Relaxed surfaces of HgSnIn2P4 (I-42m)

Miller indices refer to the conventional cell with roughly a = 5.9 Å, c = 11.7 Å. A slab's termination, or an adsorbate's site, needn't be the most stable one. Unless it was free, the lattice is the bulk crystal's, which may come from another functional.

A (103) slab (8 Hg, 16 In, 32 P and 8 Sn atoms), relaxed in r2SCAN+rVV10:
64
Lattice="5.8902 0 0 0 21.1729 0 0 0 27.3193" pbc="T T F"
P 4.385 5.086 7.39
Sn 5.239 2.696 7.656
P 2.248 15.151 7.959
P 4.161 9.204 8.168
P 1.369 19.661 8.182
In 5.513 7.035 8.445
In 2.703 17.547 8.62
P 3.883 13.841 8.77
Hg 2.683 0.39 9.089
P 1.492 2.702 9.053
Hg 5.835 10.522 9.274
In 2.923 4.764 9.466
In 0.091 15.218 9.497
P 1.532 6.835 10.068
P 4.699 17.382 10.12
Sn 2.977 8.879 10.399
Sn 0.128 19.467 10.371
P 4.543 0.309 10.797
P 1.653 10.998 10.909
In 3.112 13.221 11.098
In 0.095 2.385 11.194
P 4.409 4.377 11.545
P 1.423 14.997 11.711
Hg 3.032 16.974 12.05
Hg 0.007 6.356 12.125
P 4.455 8.474 12.407
P 1.576 19.063 12.413
In 0.046 10.516 12.886
In 3.067 21.071 12.867
P 1.558 1.948 13.215
P 4.463 12.574 13.196
Sn 3.003 3.969 13.59
Sn 0.058 14.552 13.729
P 1.518 5.948 14.123
P 4.503 16.574 14.104
In 2.991 8.006 14.433
In 0.122 18.623 14.452
P 1.51 10.048 14.913
P 4.521 20.632 14.906
Hg 2.952 12.165 15.194
Hg 0.086 1.548 15.27
P 4.368 3.525 15.608
P 1.464 14.145 15.774
In 3.04 16.137 16.125
In 0.167 5.301 16.221
P 4.598 7.523 16.411
P 1.598 18.213 16.522
Sn 0.032 9.643 16.921
Sn 3.073 20.228 16.949
P 1.753 1.14 17.199
P 4.477 11.687 17.251
In 3.036 3.303 17.822
In 5.868 13.757 17.853
Hg 2.89 8 18.045
Hg 5.628 18.131 18.231
P 4.438 15.819 18.266
P 0.938 4.681 18.549
In 5.648 0.975 18.699
In 2.568 11.487 18.874
P 4.314 20.034 19.137
P 1.216 9.318 19.151
P 5.193 3.371 19.36
Sn 2.294 15.825 19.663
P 1.44 13.435 19.929

A (323) slab (7 Hg, 14 In, 28 P and 7 Sn atoms), relaxed in r2SCAN+rVV10 with the first 21 atoms held:
56
Lattice="10.9885 0 0 -4.6118 12.2259 0 0 0 24.676" pbc="T T F"
P 0.891 9.418 10.549
Hg 0.062 7.006 10.729
P -3.045 10.718 10.891
In 7.135 8.311 11.105
P 4.011 11.997 11.293
Sn 3.219 9.616 11.482
P 4.706 1.112 11.688
In -0.696 10.921 11.858
P 0.829 2.412 12.055
Hg 0 0 12.235
P 7.882 3.712 12.397
In 7.073 1.305 12.611
P 3.949 4.991 12.799
Sn 3.157 2.61 12.988
P 0.032 6.331 13.194
In -0.758 3.915 13.364
P 7.144 7.631 13.561
Hg 6.315 5.22 13.741
P 3.208 8.931 13.903
In 2.399 6.525 14.117
P -0.725 10.211 14.305
P -1.397 10.232 7.03
P 5.721 11.42 7.246
P 6.52 0.44 7.483
P 2.371 1.736 8.13
In -1.895 8.207 8.195
In 0.731 10.77 8.383
Hg 5.11 9.482 8.461
Sn -3.065 11.679 8.455
P 9.494 2.966 8.552
P 5.569 4.264 8.727
In 8.692 0.566 8.761
Hg 4.798 1.815 8.786
P 1.577 5.602 9.284
In 0.85 3.199 9.549
Sn 7.758 4.154 9.819
P -2.363 6.623 9.94
In 3.896 5.442 10.163
P 4.716 7.964 10.299
Sn -1.57 7.784 14.568
Hg 1.67 10.686 14.798
P 6.151 11.649 14.828
In 5.625 9.161 14.902
P 7.286 0.685 15.142
In -2.409 11.868 15.139
P 3.03 2.009 15.52
In 5.495 2.17 15.943
P -0.804 3.221 15.868
Hg 1.514 4.023 16.354
In 8.45 4.842 16.642
Sn 4.989 5.926 16.568
Sn 9.453 0.785 16.67
P 2.535 6.223 16.687
P -2.48 7.356 17
P 6.38 7.935 17.124
P 6.227 3.995 17.486

A (110) slab (3 Hg, 6 In, 12 P and 3 Sn atoms), relaxed in r2SCAN+rVV10 with the first 8 atoms held:
24
Lattice="7.1665 0 0 -2.3254 6.7787 0 0 0 24.7771" pbc="T T F"
Sn 0 0 11.335
P 0.018 2.516 11.335
Hg 2.421 3.389 11.335
P 2.467 5.946 11.335
In 3.583 0 13.417
P 3.599 2.548 13.442
In -1.163 3.389 13.417
P -1.147 5.937 13.393
P -0.059 2.681 6.962
P 2.286 5.965 6.962
Hg 6.791 0.268 7.597
Sn 2.114 3.608 7.641
P 3.653 2.509 9.235
In -1.118 3.392 9.193
In 1.269 6.736 9.193
P -1.145 5.936 9.286
P 0.048 2.493 15.49
Sn 2.401 3.403 15.52
P 2.499 5.925 15.49
Hg -2.173 6.67 15.677
In 3.214 0.149 17.155
In 5.743 3.691 17.155
P 3.47 2.64 17.67
P -1.263 6.02 18.005

A (211) slab (4 Hg, 8 In, 16 P and 4 Sn atoms), relaxed in r2SCAN+rVV10 with the first 12 atoms held:
32
Lattice="7.1665 0 0 -0.0952 10.9881 0 0 0 24.2913" pbc="T T F"
Hg 2.325 6.273 10.382
P 7.089 7.081 10.713
In 1.163 2.347 11.024
P 5.924 3.135 11.32
Sn 7.071 9.409 11.667
P 4.697 10.18 11.982
In 5.909 5.484 12.309
P 3.504 6.253 12.651
Hg 4.746 1.558 12.951
P 2.343 2.366 13.282
In 3.488 8.62 13.594
P 1.083 9.408 13.89
In 0.752 2.981 7.447
P 5.807 4.587 7.459
P 4.461 0.831 7.887
Hg 6.787 0.428 8.433
P 3.267 7.826 8.55
In 5.417 6.663 8.782
Sn 4.617 3.083 9.056
P 2.283 3.932 9.409
In 3.618 10.069 9.596
P 1.202 10.917 10.153
Sn 2.32 4.64 14.305
P 7.079 5.58 14.666
In 1.392 0.759 14.906
P 6.168 1.496 15.187
Hg 6.544 8.12 15.195
In 5.576 3.85 15.692
P 4.304 8.643 16.107
Sn 4.483 0.125 16.267
P 3.239 3.814 16.664
P 2.67 1.703 17.023

A (102) slab (5 Hg, 10 In, 20 P and 5 Sn atoms), relaxed in r2SCAN+rVV10:
40
Lattice="5.8902 0 0 0 16.5778 0 0 0 22.6674" pbc="T T F"
P 4.297 2.148 6.85
P 4.411 6.264 6.886
P 4.3 14.401 6.991
P 4.4 10.265 7.089
Hg 5.456 0.033 7.471
In 5.586 4.133 7.594
Sn 5.619 8.205 7.73
In 5.62 12.403 7.71
In 3.095 2.047 9.089
P 1.584 16.551 9.098
Hg 3.201 6.165 9.217
Sn 3.054 14.512 9.159
P 1.609 4.145 9.255
In 3.023 10.304 9.282
P 1.628 12.424 9.325
P 1.588 8.2 9.364
In 0.131 16.57 11.179
P 4.541 2.075 11.259
Sn 0.17 4.103 11.334
Hg 0.01 12.392 11.334
P 4.475 14.52 11.274
P 4.541 6.131 11.409
P 4.475 10.265 11.394
In 0.131 8.214 11.489
P 1.588 0.007 13.304
P 1.628 12.36 13.343
Hg 3.201 2.042 13.45
P 1.609 4.061 13.412
In 3.023 14.48 13.385
Sn 3.054 10.273 13.509
In 3.095 6.16 13.579
P 1.584 8.234 13.569
Sn 5.619 0.002 14.937
In 5.62 12.381 14.957
In 5.586 4.073 15.074
Hg 5.456 8.173 15.197
P 4.4 14.519 15.578
P 4.3 10.384 15.676
P 4.411 1.942 15.782
P 4.297 6.059 15.818

A (312) slab (6 Hg, 12 In, 24 P and 6 Sn atoms), relaxed in r2SCAN+rVV10 with the first 16 atoms held:
48
Lattice="7.1665 0 0 -2.5158 15.9121 0 0 0 23.6731" pbc="T T F"
In 1.163 1.798 10.719
Hg 2.325 5.776 10.719
In 3.488 9.754 10.719
Sn 4.651 13.732 10.719
P 5.924 2.527 11.138
P -0.077 6.52 11.176
P 1.083 10.458 11.18
P 2.277 14.442 11.155
Hg 4.746 0.707 12.493
In 5.909 4.685 12.493
Sn -0.095 8.664 12.493
In 1.067 12.642 12.493
P 4.697 9.373 12.929
P -1.338 13.371 12.913
P 2.343 1.452 12.95
P 3.504 5.39 12.954
P 0.893 12.774 7.189
P 4.506 0.871 7.323
P 5.72 4.709 7.396
P -0.184 8.669 7.379
Sn 1.819 7.295 7.527
In 1.006 4.558 7.682
Hg 6.7 0.161 7.912
In 3.018 12.12 7.969
Hg 0.256 10.733 8.779
In 1.189 14.793 8.82
Sn 4.828 2.873 8.874
In 5.895 6.844 8.893
P 3.519 7.645 9.309
P 2.448 3.534 9.407
P 4.872 11.542 9.41
P -1.217 15.478 9.416
Sn 2.339 3.525 14.338
In 3.617 7.606 14.373
In -1.204 15.547 14.355
Hg 4.548 11.524 14.506
P 1.163 8.248 14.614
P 6.005 0.065 14.654
P -0.098 4.317 14.78
P 2.091 12.404 14.817
In 5.558 2.366 15.454
In 0.545 10.536 15.566
Hg -0.645 6.638 15.661
P 2.638 0.209 16.484
P 3.218 2.327 16.489
Sn 2.314 14.543 16.469
P 4.814 8.146 16.617
P 5.451 10.272 16.612

A (101) slab (6 Hg, 12 In, 24 P and 6 Sn atoms), relaxed in r2SCAN+rVV10 with the first 22 atoms held:
48
Lattice="7.1665 0 0 -2.3254 10.7396 0 0 0 30.1134" pbc="T T F"
Hg 4.746 1.091 11.75
Hg 0 6.461 11.75
P 3.568 3.257 12.428
P -1.178 8.626 12.428
In 1.163 2.706 13.065
In 3.583 8.076 13.065
P -0.046 4.848 13.733
P 2.374 10.217 13.733
Sn 4.746 4.322 14.379
Sn 0 9.691 14.379
P 1.147 1.079 15.026
P 3.568 6.449 15.026
In 5.909 0.567 15.694
In 1.163 5.937 15.694
P 4.728 2.733 16.331
P -0.018 8.103 16.331
Hg 2.325 2.182 17.008
Hg 4.746 7.552 17.008
P 1.147 4.348 17.686
P 3.568 9.718 17.686
In 5.909 3.797 18.323
In 1.163 9.167 18.323
P 1.545 6.617 7.517
P 2.061 4.548 8.24
In 4.125 2.185 8.275
P 4.903 9.156 8.311
In -0.803 7.116 8.446
Sn -0.147 3.197 8.945
Sn 2.589 8.436 9.111
P 1.33 10.633 9.64
P 5.836 5.206 9.949
In -1.124 10.232 10.369
In 3.371 4.892 10.463
P 0.043 1.675 11.041
P 2.368 7.062 11.188
P 4.669 5.962 18.926
P 2.284 0.574 19.054
Sn 2.323 5.409 19.618
Sn 4.742 10.717 19.703
P 0.877 7.425 20.269
P 6.08 2.205 20.365
In 3.592 2.054 20.616
In 5.538 6.934 21.114
Hg 2.669 8.491 21.471
P 2.782 4.163 21.834
P 4.877 9.353 21.845
Hg -0.219 4.177 22.111
P 4.551 5.119 22.757

A (103) slab (4 Hg, 8 In, 16 P and 4 Sn atoms), relaxed in r2SCAN+rVV10 with the first 12 atoms held:
32
Lattice="5.8902 0 0 -2.9451 10.5865 0 0 0 26.9126" pbc="T T F"
In 0 2.361 11.226
P 4.4 4.384 11.65
Hg 0 6.426 12.037
P -1.49 8.467 12.425
In 0 10.49 12.848
P 1.49 1.956 13.253
Sn 2.945 3.968 13.66
P 1.49 5.98 14.066
In 2.945 8.032 14.471
P 1.455 10.055 14.895
Hg 0 1.51 15.282
P 4.4 3.551 15.67
P 4.354 5.109 7.444
Sn -0.692 2.733 7.677
P -1.708 9.198 8.175
In -0.372 7.075 8.464
Hg 2.581 0.476 9.114
P 1.425 2.756 9.117
In 2.942 4.755 9.551
P 1.55 6.832 10.051
Sn 2.977 8.884 10.36
P 4.448 0.295 10.81
In 0.166 5.383 16.202
P -1.313 7.566 16.447
Sn 0.038 9.675 16.939
P 1.667 1.167 17.244
In 3.003 3.347 17.828
Hg 2.93 8.145 18.118
P 0.921 4.734 18.543
In 5.552 1.087 18.753
P 1.265 9.516 19.171
P -0.732 3.479 19.402

A (100) slab (4 Hg, 8 In, 16 P and 4 Sn atoms), relaxed in r2SCAN+rVV10 with the first 16 atoms held:
32
Lattice="5.8902 0 0 0 11.6639 0 0 0 27.5755" pbc="T T F"
P 4.4 1.448 11.57
P 1.455 4.384 11.605
P 4.435 7.28 11.605
P 1.49 10.216 11.57
Hg 0 0 13.06
In 2.945 2.916 13.06
Sn 0 5.832 13.06
In 2.945 8.748 13.06
P 4.435 4.384 14.515
P 1.455 7.28 14.515
P 1.49 1.448 14.55
P 4.4 10.216 14.55
Sn 2.945 0 16.005
In 0 2.916 16.005
Hg 2.945 5.832 16.005
In 0 8.748 16.005
Hg 0 0 8.188
P 1.745 1.628 8.505
P 4.145 10.036 8.505
Hg 2.945 5.832 8.885
Sn 2.945 0 10.075
In 0.351 2.596 10.38
In 5.539 9.068 10.38
P 1.296 4.431 17.453
P 4.594 7.233 17.453
P 4.502 1.366 17.557
P 1.388 10.297 17.557
In 3.249 3.32 18.502
In 2.641 8.344 18.502
Sn 0 5.832 19.094
P 3.723 5.03 20.389
P 2.167 6.633 20.389

A (114) slab (5 Hg, 10 In, 20 P and 5 Sn atoms), relaxed in r2SCAN+rVV10 with the first 16 atoms held:
40
Lattice="8.3299 0 0 4.165 10.1686 0 0 0 25.12" pbc="T T F"
P 2.058 2.514 10.784
P 6.272 2.514 10.784
In 6.247 10.135 10.776
In 10.412 10.135 10.776
P 4.165 5.901 11.947
Hg 4.165 3.345 11.97
Sn 8.33 3.345 11.97
P 8.33 5.861 11.976
In 6.247 6.723 13.164
In 10.412 6.723 13.164
P 6.272 9.271 13.173
P 10.388 9.271 13.173
P 8.33 2.489 14.336
P 4.165 2.449 14.364
Hg 4.165 10.101 14.359
Sn 8.33 10.101 14.359
Sn 8.33 9.707 6.724
P 8.33 2.583 6.803
Hg 8.33 0.492 7.931
P 4.165 1.775 7.937
P 6.165 5.875 8.082
P 10.494 5.875 8.082
In 1.934 3.343 8.337
In 6.396 3.343 8.337
P 8.33 10.121 9.234
Hg 8.33 6.094 9.367
Sn 4.165 6.433 9.475
P 4.165 9.025 9.708
In 2.028 3.307 15.605
In 6.302 3.307 15.605
P 6.053 5.86 15.585
P 10.607 5.86 15.585
Hg 8.33 6.532 16.174
P 4.165 8.942 16.686
P 8.33 9.281 16.788
In 1.914 0.252 17.334
In 6.416 0.252 17.334
Sn 4.165 6.42 17.313
P 1.116 2.545 17.959
P 7.214 2.545 17.959

A (305) slab (14 Hg, 28 In, 56 P and 14 Sn atoms), relaxed in r2SCAN+rVV10 with the first 42 atoms held:
112
Lattice="11.7803 0 0 -2.9451 22.868 0 0 0 24.8551" pbc="T T F"
In 0 8.589 10.55
In 5.89 8.589 10.55
P 4.435 6.507 10.744
P 10.325 6.507 10.744
Sn 0 4.462 10.925
Sn 5.89 4.462 10.925
P 4.435 2.417 11.106
P 10.325 2.417 11.106
In 0 0.335 11.301
In 5.89 0.335 11.301
P 1.455 21.142 11.469
P 7.345 21.142 11.469
Hg 2.945 19.075 11.676
Hg 8.835 19.075 11.676
P 1.455 17.008 11.884
P 7.345 17.008 11.884
In 2.945 14.948 12.052
In 8.835 14.948 12.052
P 1.49 12.865 12.247
P 7.38 12.865 12.247
Sn 2.945 10.82 12.428
Sn 8.835 10.82 12.428
P 1.49 8.776 12.609
P 7.38 8.776 12.609
In 2.945 6.693 12.803
In 8.835 6.693 12.803
P 1.455 4.633 12.971
P 7.345 4.633 12.971
Hg 2.945 2.565 13.179
Hg 8.835 2.565 13.179
P 1.455 0.498 13.386
P 7.345 0.498 13.386
In 0 21.306 13.554
In 5.89 21.306 13.554
P -1.455 19.223 13.749
P 4.435 19.223 13.749
Sn 0 17.179 13.93
Sn 5.89 17.179 13.93
P -1.455 15.134 14.111
P 4.435 15.134 14.111
In 0 13.051 14.305
In 5.89 13.051 14.305
P 7.04 20.649 7.222
P 1.41 20.883 7.199
P 1.345 16.608 7.592
P 7.214 16.558 7.591
P 7.252 12.542 7.759
P 1.355 12.571 7.754
Hg 8.765 22.154 7.899
In 2.504 18.838 8.001
In 8.435 18.696 8.1
P 7.061 8.442 8.279
P 1.154 8.479 8.266
Sn 2.549 14.602 8.388
Sn 8.456 14.564 8.387
P 7.104 4.277 8.746
P 1.16 4.393 8.679
In 2.476 10.52 8.719
In 8.379 10.485 8.725
P 7.173 0.131 9.057
Hg 8.34 6.477 9.122
Hg 2.485 6.569 9.123
P 1.645 0.231 9.287
Sn 0.2 21.016 9.282
In 2.645 2.591 9.402
Sn 5.795 21.072 9.438
In 8.391 2.282 9.501
P 4.453 18.929 9.618
P -1.403 19.004 9.641
In 5.861 16.835 9.797
In -0.022 16.873 9.773
P 4.438 14.724 9.984
P -1.447 14.753 9.984
Hg 0.116 12.675 10.072
Hg 6.01 12.655 10.075
P 4.399 10.672 10.37
P 10.297 10.68 10.375
P 4.408 10.959 14.481
P 10.293 10.967 14.483
Hg 0.115 8.977 14.78
Hg 6.013 8.967 14.789
P 4.45 6.886 14.867
P 10.322 6.916 14.874
In -0.039 4.802 15.057
In 5.88 4.767 15.086
P 4.498 2.63 15.201
P 10.332 2.711 15.247
Sn 11.68 0.572 15.415
In 8.392 19.352 15.352
In 2.644 19.057 15.457
Sn 6.102 0.624 15.58
P 1.648 21.413 15.569
Hg 2.483 15.078 15.733
Hg 8.34 15.163 15.734
P 7.176 21.505 15.79
In 2.487 11.131 16.129
In 8.374 11.151 16.135
P 7.101 17.36 16.11
P 1.16 17.252 16.176
Sn 2.571 7.064 16.461
Sn 8.436 7.055 16.475
P 1.157 13.163 16.589
P 7.061 13.198 16.575
In 2.552 2.936 16.74
In 8.389 2.815 16.872
Hg -0.067 22.353 16.956
P 1.362 9.079 17.097
P 7.251 9.095 17.101
P 7.232 5.049 17.274
P 1.329 5.071 17.253
P 1.15 0.989 17.625
P 7.267 0.788 17.685

A (305) slab (14 Hg, 28 In, 56 P and 14 Sn atoms), relaxed in r2SCAN+rVV10:
112
Lattice="5.8902 0 0 0 45.7359 0 0 0 24.8551" pbc="T T F"
P 1.563 20.89 7.218
P 4.194 43.482 7.328
P 1.445 16.587 7.632
P 4.318 39.396 7.726
P 1.463 12.594 7.79
P 4.375 35.448 7.825
In 2.597 18.831 8.033
Hg 0.025 45.002 8.002
P 1.317 8.506 8.13
P 4.278 31.37 8.1
In 5.568 41.506 8.193
Sn 2.658 14.614 8.467
Sn 5.596 37.421 8.533
P 1.298 4.311 8.63
P 4.313 27.089 8.56
In 2.62 10.548 8.693
In 5.568 33.391 8.699
P 4.374 22.962 8.863
Hg 5.447 29.312 8.884
Hg 2.565 6.541 8.975
Sn 0.108 21.039 9.15
P 1.728 0.228 9.385
In 5.611 25.086 9.362
In 2.815 2.604 9.505
P 4.569 18.95 9.614
Sn 3.065 43.812 9.602
In 0.057 16.848 9.791
P 1.563 41.785 9.801
In 2.988 39.672 9.946
Hg 0.238 12.694 10.103
P 4.534 14.734 10.084
Hg 3.192 35.553 10.174
P 1.552 37.584 10.164
In 3.073 31.442 10.336
In 0.138 8.601 10.385
P 4.529 10.687 10.352
P 1.591 33.554 10.351
P 1.573 29.376 10.512
P 4.527 6.524 10.6
Sn 3.037 27.328 10.686
Sn 0.13 4.517 10.864
In 3.058 23.067 11.026
P 1.652 25.237 10.982
P 4.61 2.422 11.178
P 1.493 21.101 11.341
In 0.108 0.277 11.451
Hg 3.001 19.045 11.612
P 4.475 43.986 11.656
P 1.544 16.949 11.909
Hg 0.047 41.884 11.926
P 4.442 39.821 12.037
In 3.067 14.904 12.181
P 1.572 12.838 12.308
In 0.103 37.795 12.291
Sn 3.094 10.82 12.428
Sn 0.154 33.688 12.428
P 4.52 35.71 12.358
P 1.572 8.802 12.547
P 4.52 31.666 12.497
In 0.103 29.582 12.564
In 3.067 6.736 12.674
P 4.442 27.555 12.819
P 1.544 4.691 12.946
Hg 0.047 25.493 12.929
Hg 3.001 2.596 13.243
P 4.475 23.391 13.199
In 0.108 21.363 13.404
P 1.493 0.539 13.514
P 4.61 19.219 13.677
In 3.058 44.31 13.829
P 1.652 42.14 13.873
Sn 0.13 17.123 13.991
Sn 3.037 40.048 14.169
P 4.527 15.117 14.255
P 1.573 38.001 14.343
P 4.529 10.953 14.503
In 0.138 13.04 14.47
P 1.591 33.823 14.504
In 3.073 35.934 14.519
P 1.552 29.793 14.691
Hg 3.192 31.823 14.681
P 4.534 6.907 14.771
Hg 0.238 8.947 14.752
In 2.988 27.705 14.909
In 0.057 4.793 15.064
P 1.563 25.591 15.054
P 4.569 2.691 15.241
In 2.815 19.037 15.35
Sn 3.065 23.564 15.253
P 1.728 21.412 15.47
In 5.611 42.291 15.493
Sn 0.108 0.601 15.705
Hg 2.565 15.1 15.88
Hg 5.447 38.064 15.971
P 4.374 44.415 15.992
In 2.62 11.093 16.162
P 1.298 17.33 16.225
In 5.568 33.986 16.156
Sn 5.596 29.955 16.322
P 4.313 40.288 16.295
Sn 2.658 7.026 16.388
P 1.317 13.135 16.725
In 5.568 25.87 16.662
In 2.597 2.809 16.823
P 4.278 36.007 16.755
Hg 0.025 22.375 16.853
P 4.375 31.928 17.03
P 1.463 9.047 17.065
P 4.318 27.98 17.129
P 1.445 5.054 17.223
P 4.194 23.894 17.527
P 1.563 0.751 17.637
